Relaxed structures from a DFT study of these cases:
- a Ga vacancy near the interface of amorphous Al2O3 on amorphous InGa3Zn2O8
- a Ga vacancy with added 2 H near the interface of amorphous Al2O3 on amorphous InGa3Zn2O8

They can include metastable forms and reference structures, such as a clean host or a free molecule. Learned potentials proposed many of the starting structures, and made any amorphous part.

A periodic cell (Al52Ga29H2In10O158Zn20, charge +3, net moment 2 μB), relaxed in r2SCAN:
271
Lattice="11 0 0 0 11 0 0 0 25.3497" pbc="T T T"
Ga 8.403 3.842 0.209
O 7.885 9.37 0.239
O 0.283 9.917 0.233
In 2.556 3.933 0.39
Zn 7.565 0.335 0.648
Zn 3.636 0.719 0.633
Ga 9.611 9.074 0.91
Ga 5.599 5.167 0.964
O 5.946 7.142 0.957
Ga 3.253 7.312 1.036
O 3.745 5.51 1.114
O 5.824 3.163 1.212
O 8.948 5.403 1.181
In 10.939 6.165 1.185
O 1.433 7.74 1.206
O 3.037 2.336 1.647
O 9.046 2.745 1.582
Zn 10.997 2.883 1.641
O 3.311 10.115 1.643
O 0.431 0.985 1.72
Zn 1.45 9.838 1.835
O 9.03 10.535 2.114
O 6.335 0.375 2.151
O 0.806 4.497 2.312
O 9.876 7.772 2.351
Ga 6.048 2.093 2.653
O 3.957 7.828 2.718
O 6.02 5.401 2.847
Zn 8.357 6.358 2.805
Ga 5.695 7.245 2.959
Ga 10.33 0.389 3.088
Zn 8.758 3.54 3.259
Ga 2.841 2.055 3.416
O 7.319 7.917 3.374
Ga 3.863 9.885 3.355
In 7.34 9.968 3.364
O 0.417 9.854 3.563
O 4.661 2.547 3.924
O 1.078 6.753 3.929
Ga 10.823 8.085 3.924
O 2.901 0.38 4.048
O 7.257 2.432 4.035
Zn 4.819 4.572 4.021
Ga 1.279 4.854 4.061
O 9.958 1.786 4.255
O 8.812 5.119 4.285
O 5.452 9.933 4.296
Zn 2.948 7.144 4.392
O 1.725 2.939 4.543
O 3.129 5.166 4.76
O 8.6 10.596 4.944
O 3.029 8.983 4.979
O 5.061 7.256 5.143
Zn 1.663 10.385 5.053
Ga 8.261 1.409 5.251
Ga 5.465 2.359 5.635
Zn 10.788 2.812 5.715
O 10.258 8.069 5.691
O 5.889 4.203 5.834
O 0.494 4.661 5.793
Ga 4.811 8.989 5.768
In 7.897 4.763 6.12
O 6.609 1.059 6.259
Zn 4.84 5.959 6.449
O 8.813 2.747 6.508
In 2.447 3.862 6.486
Zn 10.691 6.234 6.555
In 8.904 9.401 6.627
O 0.663 10.358 6.644
O 3.974 2.351 6.791
O 6.907 9.016 7.101
O 4.499 10.092 7.207
O 0.97 2.467 7.388
O 9.058 5.785 7.441
O 1.311 7.002 7.392
Ga 0.698 8.693 7.446
Zn 1.576 0.647 7.646
Ga 6.259 10.708 7.661
O 3.653 5.073 7.78
O 6.135 6.063 7.897
O 8.585 0.064 8.104
In 7.995 2.135 8.438
O 10.029 8.767 8.352
Ga 4.327 1.826 8.52
Ga 5.376 4.583 8.711
Zn 2.683 6.587 8.708
O 6.035 1.238 8.783
O 3.094 0.524 8.891
O 7.075 3.92 8.934
O 4.143 7.827 8.9
In 6.257 7.88 8.862
O 1.767 9.304 8.938
Ga 3.839 9.639 9.043
Ga 0.286 2.764 9.111
Zn 8.709 5.092 9.203
O 9.578 3.23 9.494
H 1.667 8.529 9.544
O 0.15 0.875 9.573
O 5.739 9.855 9.575
O 4.374 3.271 9.686
O 1.505 3.992 9.741
Ga 9.532 10.896 9.73
Ga 9.542 7.88 9.866
O 7.795 7.349 10.117
Zn 1.738 0.059 10.334
O 10.009 6.183 10.441
O 8.234 1.022 10.553
O 1.8 7.091 10.552
Zn 6.362 0.344 10.658
Ga 2.915 3.358 10.823
O 5.237 5.996 10.827
O 9.914 9.465 10.914
O 3.032 9.794 11.114
In 0.783 5.365 11.276
O 2.333 1.689 11.394
In 9.162 2.584 11.668
Zn 8.432 6.329 11.839
O 5.828 5.992 11.883
Ga 2.227 8.31 11.876
O 5.273 1.067 12.07
O 10.993 3.487 12.096
O 8.215 4.471 12.122
O 3.001 4.636 12.099
Zn 3.615 0.23 12.408
H 3.532 6.569 12.625
Ga 1.002 1.566 12.74
O 10.255 0.948 12.781
Ga 10 9.28 12.794
O 3.539 7.491 12.946
O 8.584 7.951 12.934
O 0.7 8.408 13.035
O 0.414 5.726 13.325
O 1.951 0.025 13.379
Ga 6.156 1.883 13.425
O 8.009 2.128 13.59
O 5.96 3.718 13.62
Zn 4.078 4.218 13.6
Al 7.834 4.083 13.811
Al 0.15 4.076 13.904
O 6.721 10.265 13.867
O 1.348 2.751 14.025
Ga 7.282 8.578 14.081
Al 0.661 7.12 14.328
O 9.684 10.029 14.45
Ga 9.439 0.965 14.597
O 9.508 3.969 14.598
O 7.546 5.67 14.686
Al 3.801 7.544 14.815
O 4.248 5.751 14.931
O 5.819 7.659 14.951
O 3.41 9.337 15.023
Al 2.045 10.515 15.049
O 5.532 1.458 15.153
O 2.128 6.839 15.203
Al 6.511 0.004 15.433
O 10.316 7.346 15.437
O 3.314 3.486 15.457
Al 5.928 5.805 15.521
Al 1.543 2.532 15.788
O 0.855 4.332 15.779
Al 2.565 5.16 15.796
Al 8.751 6.513 15.777
O 10.575 1.906 15.881
O 8.153 8.308 15.883
O 8.14 0.417 15.978
O 2.376 0.97 15.983
Al 10.008 9.078 16
O 0.748 9.703 15.975
Al 4.803 2.793 16.153
Al 9.84 3.554 16.38
O 5.882 4.191 16.427
O 5.763 9.844 16.492
Al 4.097 9.433 16.667
Al 6.503 8.218 16.759
O 9.044 5.182 16.91
O 4.185 7.701 16.944
O 8.148 2.896 16.983
O 6.807 6.42 17.083
Al 7.372 4.441 17.369
Al 8.079 1.255 17.537
O 2.687 5.349 17.541
O 4.402 2.024 17.65
O 2.991 10.24 17.635
O 1.66 2.609 17.717
Al 1.248 9.679 17.709
Al 2.795 1.072 17.888
O 10.249 9.174 17.986
Al 2.984 7.017 18.102
O 10.431 3.495 18.167
O 1.509 8.003 18.15
O 6.617 0.642 18.3
Al 1.344 4.368 18.33
O 6.957 8.565 18.429
O 1.012 0.247 18.538
O 9.475 0.863 18.523
Al 0.041 1.838 18.524
O 0.256 5.749 18.547
Al 9.594 5.084 18.915
Al 7.379 6.868 18.926
Al 10.893 7.453 18.899
O 9.131 6.911 18.987
O 7.608 4.856 19.067
Al 5.232 1.613 19.197
Al 9.567 10.268 19.324
Al 6.487 10.104 19.368
O 3.506 0.974 19.644
O 3.571 6.837 19.732
O 4.852 9.38 19.655
O 2.041 4.263 20.035
O 6.063 2.97 20.107
O 6.076 6.496 20.075
O 0.622 1.923 20.218
O 8.071 10.08 20.205
Al 1.127 0.167 20.445
Al 6.249 4.754 20.53
O 5.828 0.512 20.6
O 9.887 4.743 20.639
O 0.311 7.528 20.618
Al 5.022 7.871 20.649
O 2.252 9.756 20.573
O 10.582 10.325 20.725
Al 3.916 10.523 20.659
Al 3.061 5.54 20.799
Al 1.449 3.054 21.222
O 4.494 4.685 21.422
Al 6.674 1.87 21.461
Al 0.154 5.857 21.497
Al 1.849 8.166 21.512
O 6.348 8.61 21.656
O 8.359 2.371 21.941
O 1.899 6.269 21.894
O 3.712 8.143 21.91
Al 7.724 9.587 21.884
O 7.294 4.918 22.026
Al 8.986 4.244 22.123
O 1.141 0.415 22.241
O 2.821 2.467 22.234
O 0.53 4 22.353
O 4.048 10.924 22.475
Al 10.75 10.194 22.553
Al 4.246 3.431 22.662
O 9.904 6.054 22.738
O 9.222 9.075 22.69
O 5.74 2.503 22.828
O 7.221 0.101 22.851
Al 2.613 0.835 23.018
O 0.925 8.836 23.011
Al 8.557 1.37 23.42
Al 6.69 5.761 23.473
Al 9.352 7.49 23.51
Al 4.294 7.909 23.531
Al 5.5 10.77 23.532
O 5.133 6.417 23.661
O 10.066 0.502 23.828
O 9.359 3.795 23.918
Al 0.124 3.993 24.03
O 7.703 7.111 24.026
O 5.464 9.125 24.22
O 4.143 3.503 24.424
O 2.185 0.576 24.672
Al 5.804 2.608 24.746
O 2.941 8.013 24.666
O 7.633 1.94 24.837
O 6.734 4.542 24.825
Al 1.116 8.41 24.759
O 5.228 0.874 24.881
O 1.006 5.191 24.971
O 10.341 7.707 24.976
O 0.592 2.623 25.053
Al 6.705 8.162 25.075
Al 0.467 0.778 25.166

A periodic cell (Al52Ga29H2In10O158Zn20, charge +3, net moment 2 μB), relaxed in r2SCAN:
271
Lattice="11 0 0 0 11 0 0 0 25.3497" pbc="T T T"
Ga 8.393 3.821 0.203
O 7.887 9.368 0.214
O 0.277 9.906 0.227
In 2.543 3.918 0.398
Zn 3.63 0.711 0.624
Zn 7.587 0.329 0.652
Ga 5.596 5.166 0.942
O 5.923 7.142 0.934
Ga 9.604 9.061 0.894
Ga 3.251 7.297 1.02
O 3.74 5.494 1.118
O 5.826 3.15 1.209
O 8.943 5.377 1.168
In 10.93 6.151 1.173
O 1.43 7.726 1.196
O 9.03 2.712 1.572
Zn 10.98 2.866 1.641
O 3.295 10.119 1.644
O 0.428 0.972 1.717
O 3.037 2.321 1.652
Zn 1.439 9.804 1.833
O 6.334 0.34 2.139
O 9.024 10.52 2.107
O 0.802 4.476 2.298
O 9.862 7.751 2.31
Ga 6.045 2.057 2.632
O 3.95 7.827 2.699
O 6.029 5.397 2.822
Zn 8.348 6.331 2.796
Ga 5.687 7.24 2.944
Ga 10.328 0.367 3.082
Zn 8.756 3.492 3.256
O 7.316 7.908 3.333
Ga 3.849 9.881 3.349
Ga 2.831 2.012 3.415
In 7.343 9.954 3.384
O 0.402 9.826 3.555
O 4.661 2.517 3.907
Zn 4.791 4.529 3.921
O 1.051 6.74 3.914
Ga 10.773 8.061 3.9
O 7.246 2.372 4.039
Ga 1.262 4.845 4.048
O 2.868 0.347 4.074
O 9.972 1.783 4.236
O 8.845 5.082 4.251
Zn 2.93 7.116 4.344
O 5.437 9.938 4.3
O 1.714 2.911 4.534
O 3.13 5.142 4.681
O 8.636 10.577 4.939
O 3.011 8.946 4.961
O 5.077 7.257 5.091
Zn 1.623 10.319 5.068
Ga 8.298 1.378 5.249
Ga 5.546 2.352 5.59
O 10.107 7.991 5.596
Zn 10.82 2.797 5.723
Ga 4.769 8.969 5.738
O 5.993 4.191 5.764
O 0.531 4.666 5.807
In 8.004 4.732 6.119
O 6.646 1.03 6.265
Zn 5.039 5.882 6.32
In 2.489 3.795 6.42
O 8.865 2.716 6.493
Zn 10.732 6.306 6.497
In 9.014 9.431 6.661
O 0.645 10.326 6.679
O 4.057 2.339 6.756
O 7.014 9.056 7.184
O 4.498 9.987 7.233
O 1.017 2.432 7.393
O 9.143 5.76 7.441
O 1.355 7.077 7.352
O 3.76 5.013 7.624
Ga 6.22 10.687 7.647
Zn 1.647 0.6 7.658
Ga 0.836 8.775 7.696
O 6.155 6.107 7.896
O 8.76 0.096 8.132
Zn 2.943 6.653 8.239
In 8.047 2.106 8.43
O 10.091 8.696 8.371
Ga 4.388 1.863 8.505
Ga 5.441 4.595 8.669
O 6.082 1.221 8.774
O 7.137 3.921 8.822
O 3.158 0.591 8.896
In 6.3 7.908 8.886
Ga 0.333 2.762 9.114
O 4.186 7.767 9.05
O 1.882 9.369 9.061
Ga 3.81 9.592 9.13
Zn 8.793 5.082 9.194
O 9.617 3.23 9.501
O 5.715 9.856 9.605
O 0.193 0.924 9.681
O 4.425 3.326 9.664
O 1.532 4.017 9.746
Ga 9.586 10.946 9.802
Ga 9.56 7.897 9.906
H 1.643 7.794 10.014
O 7.825 7.344 10.144
Zn 1.801 0.046 10.317
O 10.066 6.198 10.461
O 8.239 1.038 10.579
Zn 6.365 0.347 10.663
Ga 2.96 3.383 10.805
O 1.78 7.239 10.812
O 5.308 5.996 10.941
O 9.932 9.481 10.95
O 3.14 9.874 11.21
In 0.811 5.347 11.305
O 2.375 1.729 11.414
In 9.172 2.6 11.677
Zn 8.455 6.345 11.857
O 5.874 6.156 11.997
O 5.311 1.145 12.064
O 0.004 3.494 12.12
O 8.232 4.488 12.128
O 2.998 4.673 12.084
Ga 2.251 8.54 12.089
Zn 3.647 0.348 12.442
H 3.523 6.669 12.63
Ga 1.006 1.591 12.726
O 10.262 0.953 12.796
Ga 9.993 9.321 12.833
O 3.548 7.562 13.018
O 8.597 7.971 12.957
O 0.694 8.482 13.16
O 0.432 5.75 13.344
O 1.962 0.036 13.383
Ga 6.175 1.937 13.436
O 8.024 2.162 13.608
O 5.968 3.768 13.634
Zn 4.079 4.262 13.595
Al 7.851 4.116 13.819
Al 0.162 4.094 13.929
O 6.713 10.272 13.869
O 1.347 2.754 14.038
Ga 7.282 8.589 14.094
Al 0.654 7.129 14.379
O 9.665 10.059 14.486
Ga 9.438 0.988 14.615
O 9.518 3.993 14.615
O 7.558 5.695 14.699
Al 3.804 7.56 14.874
O 4.248 5.766 14.95
O 5.823 7.672 14.976
O 5.529 1.481 15.148
O 3.398 9.357 15.051
Al 2.035 10.534 15.062
O 2.127 6.85 15.244
Al 6.501 0.02 15.429
O 3.316 3.5 15.458
Al 5.935 5.814 15.525
O 10.308 7.357 15.482
Al 1.543 2.545 15.798
O 0.863 4.346 15.787
Al 2.571 5.167 15.812
Al 8.737 6.535 15.819
O 10.572 1.923 15.897
O 8.15 8.334 15.901
O 8.122 0.444 15.983
O 2.376 0.984 15.994
Al 10.001 9.097 16.025
O 0.74 9.726 15.995
Al 4.801 2.808 16.158
Al 9.832 3.565 16.394
O 5.881 4.206 16.439
O 5.759 9.864 16.5
Al 4.093 9.46 16.691
Al 6.501 8.237 16.768
O 9.04 5.189 16.93
O 8.143 2.908 16.996
O 4.176 7.72 16.95
O 6.819 6.435 17.089
Al 7.367 4.449 17.384
Al 8.066 1.266 17.547
O 2.69 5.355 17.556
O 4.399 2.036 17.654
O 1.658 2.622 17.725
Al 1.244 9.694 17.724
O 2.985 10.258 17.658
Al 2.79 1.089 17.898
O 10.241 9.186 18
Al 2.973 7.027 18.108
O 10.431 3.507 18.174
O 1.503 8.016 18.159
O 6.608 0.652 18.311
Al 1.339 4.378 18.339
O 6.946 8.575 18.441
O 1.001 0.262 18.546
O 9.467 0.875 18.527
Al 0.033 1.849 18.529
O 0.253 5.762 18.549
Al 9.591 5.096 18.918
Al 7.373 6.879 18.937
Al 10.886 7.465 18.906
O 9.125 6.922 18.993
O 7.601 4.867 19.079
Al 5.225 1.623 19.203
Al 9.559 10.283 19.331
Al 6.478 10.114 19.38
O 3.498 0.991 19.652
O 3.563 6.847 19.736
O 4.84 9.391 19.652
O 2.034 4.273 20.041
O 6.058 2.976 20.108
O 6.066 6.503 20.079
O 0.612 1.933 20.224
O 8.065 10.095 20.21
Al 1.117 0.178 20.451
Al 6.242 4.759 20.532
O 5.817 0.518 20.606
O 9.887 4.745 20.637
O 0.305 7.532 20.624
Al 5.013 7.881 20.645
O 2.242 9.766 20.572
O 10.574 10.332 20.73
Al 3.906 10.533 20.659
Al 3.057 5.547 20.804
Al 1.445 3.06 21.226
O 4.488 4.686 21.422
Al 6.668 1.875 21.462
Al 0.151 5.857 21.5
Al 1.844 8.174 21.512
O 6.341 8.622 21.645
O 8.354 2.371 21.936
O 1.895 6.276 21.899
O 3.705 8.153 21.907
Al 7.72 9.593 21.886
O 7.29 4.918 22.023
Al 8.984 4.247 22.121
O 1.132 0.423 22.244
O 2.815 2.472 22.238
O 0.525 4.005 22.355
O 4.039 10.927 22.474
Al 10.744 10.196 22.555
Al 4.239 3.436 22.666
O 9.891 6.047 22.733
O 9.217 9.073 22.686
O 5.733 2.508 22.828
O 7.216 0.104 22.851
Al 2.607 0.838 23.019
O 0.923 8.842 23.007
Al 8.553 1.373 23.417
Al 6.683 5.758 23.468
Al 9.342 7.486 23.502
Al 4.289 7.906 23.525
Al 5.494 10.769 23.526
O 5.123 6.411 23.645
O 10.059 0.499 23.831
O 9.355 3.782 23.914
Al 0.119 3.983 24.031
O 7.693 7.108 24.019
O 5.457 9.123 24.21
O 4.135 3.501 24.43
O 2.178 0.57 24.67
Al 5.796 2.6 24.743
O 2.936 8.005 24.657
O 7.624 1.934 24.833
O 6.725 4.535 24.817
Al 1.11 8.401 24.75
O 5.217 0.871 24.875
O 1.005 5.182 24.965
O 10.341 7.695 24.959
O 0.588 2.615 25.055
Al 6.699 8.165 25.066
Al 0.463 0.767 25.168

A periodic cell (Al52Ga29H2In10O158Zn20, charge +2, net moment 1 μB), relaxed in r2SCAN:
271
Lattice="11 0 0 0 11 0 0 0 25.3497" pbc="T T T"
Ga 8.375 3.856 0.171
O 7.839 9.383 0.226
O 0.298 9.891 0.258
In 2.553 3.906 0.434
Zn 7.509 0.351 0.694
Zn 3.631 0.648 0.696
O 5.619 7.191 0.728
Ga 9.584 9.095 0.875
Ga 5.571 5.253 1.03
Ga 3.476 7.34 1.044
O 8.943 5.412 1.115
O 5.818 3.228 1.232
O 3.707 5.463 1.196
In 10.971 6.184 1.204
O 1.53 7.706 1.2
O 9.05 2.74 1.511
Zn 10.995 2.857 1.611
O 0.414 0.974 1.722
O 3.029 2.281 1.69
O 3.325 10.057 1.748
Zn 1.464 9.666 1.872
O 8.975 10.541 2.104
O 6.281 0.415 2.238
O 0.767 4.468 2.298
O 9.835 7.788 2.268
Ga 6.031 2.164 2.672
Zn 8.252 6.385 2.658
O 5.988 5.543 2.907
O 3.937 7.77 2.878
Ga 10.304 0.364 3.065
Zn 8.808 3.599 3.148
O 7.278 7.933 3.243
In 7.268 9.972 3.406
Ga 2.829 2.003 3.468
Ga 3.85 9.803 3.484
Ga 5.615 7.31 3.581
O 0.368 9.816 3.559
O 4.637 2.614 3.924
O 0.894 6.732 3.903
Ga 10.647 8.075 3.91
O 7.292 2.576 3.975
Zn 4.704 4.652 3.979
Ga 1.18 4.826 4.052
O 8.877 5.193 4.134
O 2.92 0.331 4.154
O 9.957 1.8 4.208
Zn 2.731 7.128 4.395
O 5.425 9.593 4.406
O 1.686 2.914 4.556
O 3.007 5.196 4.681
O 8.554 10.657 4.915
O 2.934 8.891 5.133
Zn 1.585 10.343 5.073
Ga 8.262 1.489 5.168
O 5.141 7.129 5.418
Ga 5.453 2.509 5.623
O 9.948 7.998 5.59
Zn 10.816 2.743 5.704
O 5.934 4.319 5.793
O 0.386 4.662 5.781
In 7.973 4.772 5.924
O 6.593 1.157 6.095
Ga 4.598 8.815 6.088
O 8.79 2.796 6.477
In 2.357 3.924 6.499
Zn 10.603 6.303 6.501
In 8.96 9.512 6.62
O 0.453 10.363 6.58
O 4.003 2.52 6.769
Zn 4.873 5.78 6.771
O 4.508 10.428 7.058
O 6.952 9.119 7.222
O 0.967 2.391 7.341
O 8.946 5.791 7.394
Ga 6.291 10.85 7.424
O 1.1 7.099 7.453
Ga 0.729 8.825 7.624
Zn 1.579 0.54 7.671
O 3.357 5.162 7.773
O 8.626 0.189 8.02
O 4.142 8.053 8.027
In 8.045 2.198 8.448
O 5.994 5.984 8.352
Ga 4.396 1.977 8.458
O 10.012 8.962 8.453
Zn 2.642 6.749 8.619
O 6.084 1.264 8.694
O 1.933 9.629 8.729
Ga 3.814 9.822 8.771
O 3.123 0.791 8.944
In 6.185 7.962 8.926
Ga 0.339 2.649 9.073
Zn 8.817 5.073 9.155
O 7.257 3.863 9.425
O 9.679 3.223 9.46
Ga 5.653 4.668 9.52
O 0.146 0.822 9.574
O 5.486 9.822 9.687
Ga 9.532 10.865 9.665
O 4.431 3.289 9.808
O 1.533 3.852 9.79
Ga 9.537 7.955 9.901
O 7.787 7.525 10.182
Zn 1.725 10.921 10.299
O 10.005 6.229 10.366
O 8.221 0.988 10.522
Zn 6.302 0.346 10.587
O 2.001 6.85 10.567
Ga 2.889 3.101 10.787
O 9.947 9.498 10.965
O 5.257 6.975 11.059
In 0.701 5.298 11.181
O 5.25 5.66 11.241
O 2.958 9.708 11.169
O 2.261 1.521 11.442
In 9.126 2.584 11.623
Zn 8.349 6.383 11.775
Ga 2.213 8.184 11.816
O 5.242 1.055 12.065
O 10.934 3.495 12.098
O 8.26 4.543 12.125
O 2.969 4.137 12.34
Zn 3.608 0.101 12.401
H 4.391 7.597 12.435
O 10.225 0.94 12.805
Ga 0.988 1.424 12.817
Ga 10.027 9.268 12.817
H 2.48 3.601 13.041
O 3.603 7.609 13.012
O 8.605 7.939 12.97
O 0.701 8.334 12.991
Zn 4.545 4.851 13.169
O 0.534 5.674 13.275
Ga 6.13 1.921 13.392
O 1.951 10.962 13.472
O 8.003 2.15 13.563
O 6.043 3.767 13.555
Al 7.862 4.119 13.791
Al 0.132 4.062 13.882
O 6.718 10.259 13.885
O 1.406 2.765 13.963
Ga 7.323 8.594 14.113
Al 0.702 7.072 14.286
O 9.708 10.012 14.478
Ga 9.414 0.962 14.596
O 9.505 4.024 14.602
O 7.544 5.689 14.707
O 4.308 5.766 14.894
Al 3.831 7.589 14.867
O 5.86 7.687 14.997
O 5.526 1.496 15.128
O 3.464 9.369 15.121
Al 2.088 10.505 15.138
O 2.171 6.834 15.172
Al 6.482 0.026 15.432
O 10.368 7.32 15.406
O 3.263 3.492 15.562
Al 5.952 5.84 15.588
O 0.834 4.334 15.742
Al 8.811 6.488 15.739
O 10.58 1.932 15.817
Al 1.599 2.574 15.781
Al 2.592 5.148 15.766
O 8.219 8.285 15.915
O 8.118 0.436 15.968
O 2.374 0.993 16.018
Al 10.057 9.049 16.011
O 0.772 9.688 16.024
Al 4.777 2.821 16.144
Al 9.857 3.563 16.373
O 5.888 4.202 16.435
O 5.801 9.85 16.533
Al 6.589 8.244 16.791
Al 4.14 9.428 16.77
O 9.046 5.193 16.918
O 8.162 2.898 16.98
O 4.167 7.681 16.957
O 6.791 6.436 17.136
Al 7.382 4.434 17.378
Al 8.074 1.257 17.541
O 2.664 5.361 17.522
O 4.428 2.017 17.649
O 1.65 2.621 17.741
O 2.986 10.26 17.66
Al 1.257 9.683 17.761
Al 2.804 1.097 17.902
O 10.258 9.163 18.016
Al 2.969 7.005 18.11
O 10.431 3.503 18.165
O 1.512 8.005 18.191
O 6.634 0.635 18.332
Al 1.342 4.379 18.334
O 9.492 0.871 18.501
Al 0.05 1.853 18.538
O 0.251 5.758 18.546
O 6.989 8.568 18.475
O 1.003 0.258 18.566
Al 9.595 5.084 18.93
Al 10.885 7.456 18.928
Al 7.379 6.855 18.955
O 9.129 6.902 19.029
O 7.617 4.841 19.078
Al 5.247 1.6 19.201
Al 9.584 10.29 19.329
Al 6.491 10.083 19.436
O 4.815 9.384 19.593
O 3.507 0.993 19.653
O 3.575 6.822 19.732
O 2.026 4.279 20.041
O 6.088 2.939 20.121
O 6.067 6.474 20.087
O 0.605 1.938 20.242
O 8.101 10.152 20.222
Al 1.115 0.186 20.471
Al 6.241 4.728 20.539
O 5.806 0.486 20.616
O 9.905 4.729 20.648
O 0.308 7.523 20.645
Al 5.01 7.872 20.611
O 2.233 9.779 20.57
O 10.584 10.325 20.746
Al 3.91 10.522 20.657
Al 3.067 5.535 20.811
Al 1.446 3.069 21.232
O 4.481 4.624 21.384
Al 6.679 1.835 21.484
Al 0.163 5.851 21.53
Al 1.846 8.185 21.516
O 6.373 8.678 21.509
O 8.361 2.366 21.945
O 1.919 6.287 21.909
O 3.709 8.215 21.866
Al 7.739 9.622 21.884
O 7.295 4.9 22.026
Al 8.982 4.233 22.118
O 2.8 2.467 22.249
O 1.123 0.424 22.27
O 0.55 4.03 22.368
O 4.034 10.955 22.475
Al 10.747 10.19 22.578
Al 4.235 3.416 22.666
O 9.878 6.043 22.745
O 9.214 9.073 22.706
O 7.218 0.136 22.843
O 5.723 2.477 22.843
Al 2.599 0.838 23.043
O 0.939 8.841 23.024
O 5.104 6.41 23.403
Al 8.569 1.405 23.451
Al 6.668 5.768 23.453
Al 9.335 7.481 23.527
Al 4.29 7.915 23.481
Al 5.487 10.826 23.525
O 10.055 0.489 23.864
O 9.368 3.74 23.901
Al 0.134 3.967 24.044
O 7.668 7.125 24.031
O 5.474 9.151 24.112
O 4.12 3.493 24.429
O 2.205 0.529 24.699
O 2.985 8.012 24.659
O 7.594 1.953 24.847
Al 5.774 2.632 24.773
O 6.699 4.579 24.826
Al 1.161 8.382 24.77
O 5.224 0.872 24.929
O 0.63 2.588 25.036
O 0.995 5.165 24.99
O 10.358 7.703 24.964
Al 6.647 8.197 25.049
Al 0.487 0.74 25.198
